Relaxed structures from a DFT study of TiCp(OMe)3 adsorbed on bare Cu(111)

They can include metastable forms and reference structures, such as a clean host or a free molecule. Learned potentials proposed many of the starting structures, and made any amorphous part.

A slab (C8Cu64H14O3Ti), relaxed in r2SCAN+rVV10 with the first 32 atoms held:
90
Lattice="10.07 0 0 -5.035 8.7209 0 0 0 27" pbc="T T F"
Cu 0 1.454 5
Cu 2.518 1.454 5
Cu 5.035 1.454 5
Cu 7.553 1.454 5
Cu -1.259 3.634 5
Cu 1.259 3.634 5
Cu 3.776 3.634 5
Cu 6.294 3.634 5
Cu -2.518 5.814 5
Cu 0 5.814 5
Cu 2.518 5.814 5
Cu 5.035 5.814 5
Cu -3.776 7.994 5
Cu -1.259 7.994 5
Cu 1.259 7.994 5
Cu 3.776 7.994 5
Cu 1.259 0.727 7.056
Cu 3.776 0.727 7.056
Cu 6.294 0.727 7.056
Cu 8.811 0.727 7.056
Cu 0 2.907 7.056
Cu 2.518 2.907 7.056
Cu 5.035 2.907 7.056
Cu 7.553 2.907 7.056
Cu -1.259 5.087 7.056
Cu 1.259 5.087 7.056
Cu 3.776 5.087 7.056
Cu 6.294 5.087 7.056
Cu -2.518 7.267 7.056
Cu 0 7.267 7.056
Cu 2.518 7.267 7.056
Cu 5.035 7.267 7.056
Cu 2.48 0.023 9.088
Cu 4.994 0.025 9.088
Cu 7.523 0.019 9.073
Cu 10.036 0.022 9.079
Cu 1.225 2.205 9.087
Cu 3.737 2.203 9.095
Cu 6.253 2.204 9.089
Cu 8.778 2.221 9.116
Cu 2.479 4.378 9.086
Cu 4.997 4.383 9.086
Cu 7.529 4.373 9.126
Cu -1.279 6.556 9.127
Cu 1.208 6.552 9.114
Cu 3.742 6.562 9.078
Cu 6.263 6.56 9.085
Cu -0.056 4.394 9.172
Cu -0.026 1.461 11.098
Cu 2.474 1.48 11.137
Cu 4.981 1.486 11.135
Cu 7.49 1.463 11.082
Cu 1.242 3.644 11.116
Cu 3.732 3.659 11.136
Cu 6.217 3.658 11.113
Cu 2.503 5.835 11.09
Cu 4.989 5.841 11.111
Cu -2.575 5.851 11.118
Cu -3.822 8.024 11.116
Cu -1.316 8.05 11.116
Cu 1.221 8.049 11.079
Cu 3.741 8.018 11.104
Cu -1.325 3.64 11.266
Cu -0.032 5.872 11.262
O -1.38 3.416 13.392
O 0.219 6.006 13.374
H 6.385 6.277 13.439
H 8.813 1.363 13.543
H 2.085 6.876 13.487
H 7.2 2.052 13.841
H 0.72 7.957 13.857
C 8.274 2.2 14.003
C 1.107 6.938 13.98
H 1.93 4.212 14.344
Ti -1.016 4.987 14.329
H 1.003 2.707 14.367
C -3.137 6.123 14.361
H -1.854 7.935 14.455
C -2.174 7.005 14.905
C 1.315 3.562 14.98
H 6.19 4.145 15.046
H 1.225 6.708 15.043
H 8.49 2.224 15.076
C 6.827 5 15.214
O 0.196 4.26 15.501
H 1.923 3.2 15.813
C -1.683 6.426 16.095
C -2.344 5.186 16.286
H -0.905 6.825 16.728
H -2.142 4.486 17.082

A slab (C8Cu64H14O3Ti), relaxed in r2SCAN+rVV10 with the first 32 atoms held:
90
Lattice="10.07 0 0 -5.035 8.7209 0 0 0 27" pbc="T T F"
Cu 0 1.454 5
Cu 2.518 1.454 5
Cu 5.035 1.454 5
Cu 7.553 1.454 5
Cu -1.259 3.634 5
Cu 1.259 3.634 5
Cu 3.776 3.634 5
Cu 6.294 3.634 5
Cu -2.518 5.814 5
Cu 0 5.814 5
Cu 2.518 5.814 5
Cu 5.035 5.814 5
Cu -3.776 7.994 5
Cu -1.259 7.994 5
Cu 1.259 7.994 5
Cu 3.776 7.994 5
Cu 1.259 0.727 7.056
Cu 3.776 0.727 7.056
Cu 6.294 0.727 7.056
Cu 8.811 0.727 7.056
Cu 0 2.907 7.056
Cu 2.518 2.907 7.056
Cu 5.035 2.907 7.056
Cu 7.553 2.907 7.056
Cu -1.259 5.087 7.056
Cu 1.259 5.087 7.056
Cu 3.776 5.087 7.056
Cu 6.294 5.087 7.056
Cu -2.518 7.267 7.056
Cu 0 7.267 7.056
Cu 2.518 7.267 7.056
Cu 5.035 7.267 7.056
Cu 2.48 0.024 9.087
Cu 5.001 0.018 9.089
Cu 7.515 0.019 9.088
Cu 10.034 0.024 9.088
Cu 1.223 2.203 9.092
Cu 3.736 2.197 9.083
Cu 6.256 2.197 9.088
Cu 8.78 2.199 9.085
Cu -0.036 4.401 9.123
Cu 2.48 4.399 9.12
Cu 4.999 4.381 9.082
Cu 7.518 4.382 9.082
Cu -1.277 6.559 9.113
Cu 3.72 6.558 9.113
Cu 6.257 6.573 9.07
Cu 1.222 6.543 9.169
Cu -0.045 1.482 11.135
Cu 2.47 1.483 11.135
Cu 4.986 1.484 11.12
Cu 7.509 1.487 11.115
Cu -1.318 3.64 11.098
Cu 1.213 3.64 11.113
Cu 3.745 3.636 11.094
Cu 6.248 3.652 11.112
Cu -2.592 5.843 11.076
Cu 5.015 5.846 11.079
Cu -3.823 8.03 11.122
Cu 1.213 8.045 11.118
Cu 3.742 8.044 11.109
Cu -1.317 8.051 11.109
Cu 2.501 5.842 11.263
Cu -0.078 5.851 11.262
H 6.602 0.508 13.423
O 2.725 5.722 13.383
O -0.315 5.813 13.38
H 4.338 4.447 13.548
H -2.086 4.765 13.502
H 4.702 6.17 13.796
H -2.205 6.5 13.877
C 3.966 5.38 13.988
C -1.582 5.606 13.994
H 0.266 3.42 14.311
Ti 1.221 6.288 14.326
C 1.426 8.686 14.35
H 2.028 3.328 14.41
H -0.787 8.597 14.515
C 0.18 8.358 14.935
C 1.123 3.56 14.984
H 3.512 8.227 14.965
H 3.835 5.245 15.066
H -1.452 5.376 15.057
C 2.453 8.162 15.17
O 1.164 4.879 15.502
H 1.04 2.857 15.817
C 0.437 7.632 16.118
C 1.843 7.511 16.262
H -0.3 7.196 16.775
H 2.346 6.96 17.042

A slab (C8Cu64H14O3Ti), relaxed in r2SCAN+rVV10 with the first 32 atoms held:
90
Lattice="10.07 0 0 -5.035 8.7209 0 0 0 27" pbc="T T F"
Cu 0 1.454 5
Cu 2.518 1.454 5
Cu 5.035 1.454 5
Cu 7.553 1.454 5
Cu -1.259 3.634 5
Cu 1.259 3.634 5
Cu 3.776 3.634 5
Cu 6.294 3.634 5
Cu -2.518 5.814 5
Cu 0 5.814 5
Cu 2.518 5.814 5
Cu 5.035 5.814 5
Cu -3.776 7.994 5
Cu -1.259 7.994 5
Cu 1.259 7.994 5
Cu 3.776 7.994 5
Cu 1.259 0.727 7.056
Cu 3.776 0.727 7.056
Cu 6.294 0.727 7.056
Cu 8.811 0.727 7.056
Cu 0 2.907 7.056
Cu 2.518 2.907 7.056
Cu 5.035 2.907 7.056
Cu 7.553 2.907 7.056
Cu -1.259 5.087 7.056
Cu 1.259 5.087 7.056
Cu 3.776 5.087 7.056
Cu 6.294 5.087 7.056
Cu -2.518 7.267 7.056
Cu 0 7.267 7.056
Cu 2.518 7.267 7.056
Cu 5.035 7.267 7.056
Cu 2.495 0.014 9.105
Cu 4.995 0.013 9.141
Cu 7.501 0.017 9.106
Cu 10.032 0.023 9.073
Cu 1.221 2.202 9.074
Cu 3.743 2.203 9.086
Cu 6.253 2.204 9.09
Cu 8.772 2.203 9.079
Cu -0.039 4.394 9.104
Cu 2.482 4.382 9.085
Cu 4.998 4.381 9.095
Cu 7.512 4.382 9.09
Cu -1.292 6.57 9.136
Cu 1.213 6.569 9.132
Cu 3.74 6.56 9.084
Cu 6.257 6.558 9.085
Cu -0.051 1.484 11.091
Cu 2.467 1.501 11.088
Cu 4.986 1.505 11.122
Cu 7.506 1.498 11.102
Cu -1.318 3.654 11.108
Cu 1.22 3.651 11.096
Cu 3.731 3.664 11.131
Cu 6.242 3.663 11.138
Cu -2.585 5.828 11.119
Cu 2.487 5.831 11.108
Cu 4.986 5.837 11.13
Cu -3.843 8.015 11.084
Cu 3.743 8.018 11.091
Cu -0.048 5.828 11.189
Cu -1.315 8.025 11.223
Cu 1.222 8.028 11.208
H 1.246 3.991 13.423
H 3.456 7.88 13.413
H 2.315 1.032 13.547
H -3.556 8.184 13.472
O -1.505 8.092 13.604
O 1.431 8.106 13.693
H 7.95 0.805 13.812
O 0.025 5.608 13.769
C 2.317 0.004 13.935
H -0.412 3.607 13.937
C 2.749 8.462 14.024
C 0.423 4.301 14.086
Ti -0.052 7.31 14.43
H 2.159 0.032 15.017
H 0.781 4.231 15.12
H 2.968 8.26 15.078
H 3.875 0.733 16.297
H 6.499 0.333 16.42
H -2.376 7.046 16.385
C -0.677 8.495 16.409
C -0.316 6.244 16.546
C 0.943 6.888 16.54
C -1.315 7.232 16.453
C 0.712 8.282 16.47
H -0.489 5.181 16.567
H 1.907 6.4 16.557

A slab (C8Cu64H14O3Ti), relaxed in r2SCAN+rVV10 with the first 32 atoms held:
90
Lattice="10.07 0 0 -5.035 8.7209 0 0 0 27" pbc="T T F"
Cu 0 1.454 5
Cu 2.518 1.454 5
Cu 5.035 1.454 5
Cu 7.553 1.454 5
Cu -1.259 3.634 5
Cu 1.259 3.634 5
Cu 3.776 3.634 5
Cu 6.294 3.634 5
Cu -2.518 5.814 5
Cu 0 5.814 5
Cu 2.518 5.814 5
Cu 5.035 5.814 5
Cu -3.776 7.994 5
Cu -1.259 7.994 5
Cu 1.259 7.994 5
Cu 3.776 7.994 5
Cu 1.259 0.727 7.056
Cu 3.776 0.727 7.056
Cu 6.294 0.727 7.056
Cu 8.811 0.727 7.056
Cu 0 2.907 7.056
Cu 2.518 2.907 7.056
Cu 5.035 2.907 7.056
Cu 7.553 2.907 7.056
Cu -1.259 5.087 7.056
Cu 1.259 5.087 7.056
Cu 3.776 5.087 7.056
Cu 6.294 5.087 7.056
Cu -2.518 7.267 7.056
Cu 0 7.267 7.056
Cu 2.518 7.267 7.056
Cu 5.035 7.267 7.056
Cu 2.484 0.021 9.088
Cu 4.994 0.022 9.09
Cu 7.514 0.022 9.08
Cu 10.033 0.023 9.078
Cu 1.222 2.2 9.087
Cu 3.738 2.199 9.097
Cu 6.256 2.2 9.089
Cu 8.774 2.205 9.085
Cu -0.035 4.399 9.121
Cu 2.482 4.378 9.086
Cu 4.996 4.378 9.086
Cu 7.511 4.4 9.122
Cu 1.203 6.556 9.114
Cu 3.739 6.568 9.071
Cu 6.274 6.557 9.114
Cu -1.297 6.545 9.17
Cu -0.047 1.48 11.115
Cu 2.468 1.484 11.137
Cu 4.986 1.484 11.139
Cu 7.503 1.479 11.115
Cu -1.306 3.648 11.103
Cu 1.228 3.64 11.111
Cu 6.227 3.643 11.112
Cu 3.728 3.655 11.132
Cu 2.495 5.837 11.084
Cu 4.96 5.835 11.083
Cu -3.833 8.05 11.094
Cu 1.218 8.046 11.096
Cu 3.728 8.03 11.103
Cu -1.308 8.054 11.118
Cu -2.595 5.839 11.26
Cu -0.019 5.836 11.261
H -1.371 2.61 13.363
O -2.794 5.939 13.406
O 0.172 5.909 13.416
H 5.234 5.715 13.631
H 2.198 5.571 13.654
H 1.691 7.28 13.67
H -4.234 7.393 13.663
C 1.42 6.269 13.992
C 6.048 6.365 13.979
C -1.357 3.103 14.329
Ti -1.318 5.491 14.45
H 0.818 3.316 14.724
H 6.551 3.383 14.755
C -0.199 3.461 15.059
C 7.577 3.497 15.075
H 1.362 6.247 15.086
H 6.098 6.331 15.073
O -1.313 6.871 15.607
C -0.617 4.09 16.248
C -2.039 4.112 16.259
C -1.34 7.361 16.908
H 0.028 4.517 17.003
H 7.413 4.556 17.025
H -2.264 7.926 17.079
H -0.492 8.034 17.072
H -1.287 6.549 17.644

The free adsorbate (C8H14O3Ti), relaxed in r2SCAN+rVV10:
26
C8H14O3Ti
Ti 0.101 -0.067 -0.013
C -1.398 1.798 -0.066
C -0.791 1.781 1.214
C -1.21 0.608 1.877
C -2.06 -0.109 1.008
C -2.181 0.632 -0.193
H -1.249 2.546 -0.83
H -0.102 2.516 1.6
H -0.869 0.274 2.843
H -2.509 -1.069 1.21
H -2.734 0.335 -1.071
C -1.158 -2.417 -1.516
O -0.253 -1.417 -1.165
H -2.195 -2.075 -1.409
H -1.024 -3.301 -0.882
H -1 -2.712 -2.558
C 1.935 2.178 -0.996
O 1.327 0.928 -0.897
H 2.728 2.285 -0.247
H 1.212 2.989 -0.845
H 2.38 2.297 -1.989
C 2.251 -1.626 0.969
O 1.097 -0.888 1.3
H 2.997 -0.995 0.47
H 2.693 -2.03 1.885
H 2.011 -2.46 0.299

A slab (C8Cu64H14O3Ti), relaxed in rev-vdW-DF2 with the first 32 atoms held:
90
Lattice="10.204 0 0 -5.102 8.8369 0 0 0 27.3591" pbc="T T F"
Cu 0 1.473 5.066
Cu 2.551 1.473 5.066
Cu 5.102 1.473 5.066
Cu 7.653 1.473 5.066
Cu -1.276 3.682 5.066
Cu 1.276 3.682 5.066
Cu 3.826 3.682 5.066
Cu 6.378 3.682 5.066
Cu -2.551 5.891 5.066
Cu 0 5.891 5.066
Cu 2.551 5.891 5.066
Cu 5.102 5.891 5.066
Cu -3.826 8.1 5.066
Cu -1.276 8.1 5.066
Cu 1.276 8.1 5.066
Cu 3.826 8.1 5.066
Cu 1.276 0.737 7.15
Cu 3.826 0.737 7.15
Cu 6.378 0.737 7.15
Cu 8.928 0.737 7.15
Cu 0 2.946 7.15
Cu 2.551 2.946 7.15
Cu 5.102 2.946 7.15
Cu 7.653 2.946 7.15
Cu -1.276 5.155 7.15
Cu 1.276 5.155 7.15
Cu 3.826 5.155 7.15
Cu 6.378 5.155 7.15
Cu -2.551 7.364 7.15
Cu 0 7.364 7.15
Cu 2.552 7.364 7.15
Cu 5.102 7.364 7.15
Cu 2.515 0.021 9.206
Cu 5.063 0.023 9.206
Cu 7.626 0.015 9.19
Cu 10.172 0.019 9.199
Cu 1.244 2.232 9.206
Cu 3.789 2.23 9.214
Cu 6.338 2.231 9.206
Cu 8.898 2.248 9.232
Cu 2.515 4.434 9.206
Cu 5.066 4.439 9.206
Cu 7.631 4.428 9.242
Cu -1.295 6.641 9.243
Cu 1.226 6.634 9.232
Cu 3.794 6.645 9.199
Cu 6.347 6.645 9.203
Cu -0.053 4.449 9.288
Cu -0.023 1.477 11.244
Cu 7.595 1.478 11.223
Cu 2.535 5.909 11.243
Cu 1.241 8.147 11.223
Cu 2.511 1.496 11.286
Cu 5.053 1.5 11.282
Cu 1.259 3.691 11.266
Cu 3.786 3.704 11.286
Cu 6.309 3.701 11.262
Cu -2.605 5.922 11.26
Cu 5.06 5.914 11.264
Cu -3.868 8.125 11.265
Cu -1.328 8.149 11.262
Cu 3.793 8.119 11.256
Cu -1.335 3.685 11.409
Cu -0.033 5.94 11.409
O -1.36 3.458 13.633
O 0.147 6.076 13.629
H 8.955 1.39 13.702
H -3.641 6.419 13.666
H 1.981 7.037 13.686
H 7.341 2.08 14.058
H 0.568 8.068 14.072
C 8.427 2.219 14.205
C 1.005 7.062 14.203
Ti -1.042 5.018 14.606
C -3.154 6.184 14.613
H 1.074 2.792 14.671
H 1.967 4.333 14.697
H -1.856 7.972 14.943
H 6.238 4.157 15.084
H 8.663 2.197 15.283
C 1.342 3.655 15.308
H 1.158 6.859 15.276
C -2.212 7.004 15.289
C 6.879 4.991 15.363
O 0.183 4.32 15.797
H 1.935 3.297 16.165
C -2.488 5.072 16.502
C -1.799 6.316 16.457
H -1.049 6.648 17.171
H -2.346 4.3 17.255

A slab (C8Cu64H14O3Ti), relaxed in vdW-DF2 with the first 32 atoms held:
90
Lattice="10.6168 0 0 -5.3084 9.1944 0 0 0 28.4661" pbc="T T F"
Cu 0 1.533 5.271
Cu 2.655 1.533 5.271
Cu 5.308 1.533 5.271
Cu 7.963 1.533 5.271
Cu -1.327 3.831 5.271
Cu 1.327 3.831 5.271
Cu 3.981 3.831 5.271
Cu 6.636 3.831 5.271
Cu -2.655 6.13 5.271
Cu 0 6.13 5.271
Cu 2.655 6.13 5.271
Cu 5.308 6.13 5.271
Cu -3.981 8.428 5.271
Cu -1.327 8.428 5.271
Cu 1.327 8.428 5.271
Cu 3.981 8.428 5.271
Cu 1.327 0.766 7.439
Cu 3.981 0.766 7.439
Cu 6.636 0.766 7.439
Cu 9.289 0.766 7.439
Cu 0 3.065 7.439
Cu 2.655 3.065 7.439
Cu 5.308 3.065 7.439
Cu 7.963 3.065 7.439
Cu -1.327 5.363 7.439
Cu 1.327 5.363 7.439
Cu 3.981 5.363 7.439
Cu 6.636 5.363 7.439
Cu -2.655 7.662 7.439
Cu 0 7.662 7.439
Cu 2.655 7.662 7.439
Cu 5.308 7.662 7.439
Cu 2.63 0.015 9.585
Cu 5.28 0.016 9.579
Cu 7.943 0.01 9.572
Cu 10.596 0.017 9.582
Cu 1.304 2.312 9.586
Cu 3.955 2.313 9.588
Cu 6.608 2.312 9.58
Cu 9.271 2.321 9.594
Cu -0.028 4.619 9.624
Cu 2.628 4.606 9.582
Cu 5.28 4.613 9.58
Cu 7.944 4.608 9.593
Cu -1.34 6.906 9.605
Cu 1.293 6.901 9.6
Cu 3.961 6.911 9.575
Cu 6.612 6.912 9.578
Cu -0.018 1.543 11.74
Cu 5.279 1.548 11.744
Cu 7.935 1.535 11.708
Cu 1.315 3.834 11.741
Cu 6.594 3.846 11.72
Cu 2.653 6.14 11.706
Cu 5.286 6.145 11.74
Cu -2.689 6.15 11.721
Cu -4.006 8.445 11.74
Cu 3.963 8.443 11.732
Cu -1.354 8.452 11.739
Cu 1.304 8.458 11.706
Cu 2.631 1.544 11.755
Cu -1.362 3.841 11.778
Cu 3.958 3.843 11.751
Cu -0.022 6.145 11.826
H 8.322 1.877 14.427
H 2.238 6.659 14.368
O 0.264 6.037 14.526
H -3.539 6.875 14.527
O -1.7 3.842 14.698
H 7.012 3.004 14.85
H 1.077 7.95 14.755
C 1.341 6.903 14.944
C 8.058 2.742 15.043
H -1.509 8.393 15.416
C -3.046 6.775 15.483
Ti -1.06 5.308 15.637
H 1.766 3.908 15.934
H 1.553 6.767 16.009
C -1.97 7.578 15.955
H 8.179 2.479 16.099
H 0.539 2.633 16.086
H 6.518 5.037 16.409
C -3.339 5.8 16.479
C 1 3.486 16.595
O 0.009 4.48 16.929
C -1.589 7.091 17.236
H 1.472 3.143 17.519
C -2.439 5.993 17.559
H -0.783 7.464 17.847
H -2.374 5.389 18.45

The free adsorbate (C8H14O3Ti), relaxed in rev-vdW-DF2:
26
C8H14O3Ti
Ti 0.305 0.233 -0.215
C -1.81 0.731 0.773
C -1.338 -0.463 1.372
C -1.3 -1.469 0.366
C -1.73 -0.893 -0.848
C -2.035 0.474 -0.601
H -1.921 1.692 1.266
H -1.036 -0.584 2.41
H -0.959 -2.492 0.5
H -1.775 -1.394 -1.811
H -2.359 1.202 -1.341
C 0.247 0.36 -3.315
O 0.661 0.441 -1.985
H 0.65 1.215 -3.885
H -0.855 0.38 -3.403
H 0.616 -0.57 -3.783
C 1.092 2.293 1.818
O 0.844 1.822 0.524
H 0.157 2.375 2.407
H 1.55 3.295 1.767
H 1.782 1.622 2.363
C 1.847 -2.091 1.147
O 1.555 -0.932 0.425
H 2.857 -2.014 1.585
H 1.129 -2.252 1.973
H 1.825 -2.98 0.491

The free adsorbate (C8H14O3Ti), relaxed in vdW-DF2:
26
C8H14O3Ti
Ti 0.318 0.261 -0.217
C -1.861 0.7 0.809
C -1.383 -0.511 1.375
C -1.347 -1.494 0.341
C -1.785 -0.886 -0.859
C -2.091 0.478 -0.576
H -1.981 1.638 1.327
H -1.093 -0.662 2.404
H -1.015 -2.515 0.449
H -1.846 -1.362 -1.825
H -2.43 1.215 -1.288
C 0.281 0.343 -3.362
O 0.689 0.471 -2.009
H 0.744 1.136 -3.956
H -0.809 0.429 -3.457
H 0.594 -0.626 -3.764
C 1.134 2.335 1.837
O 0.842 1.885 0.518
H 0.218 2.425 2.434
H 1.61 3.319 1.782
H 1.814 1.641 2.344
C 1.886 -2.091 1.166
O 1.594 -0.902 0.448
H 2.883 -2.01 1.611
H 1.16 -2.259 1.971
H 1.874 -2.957 0.496
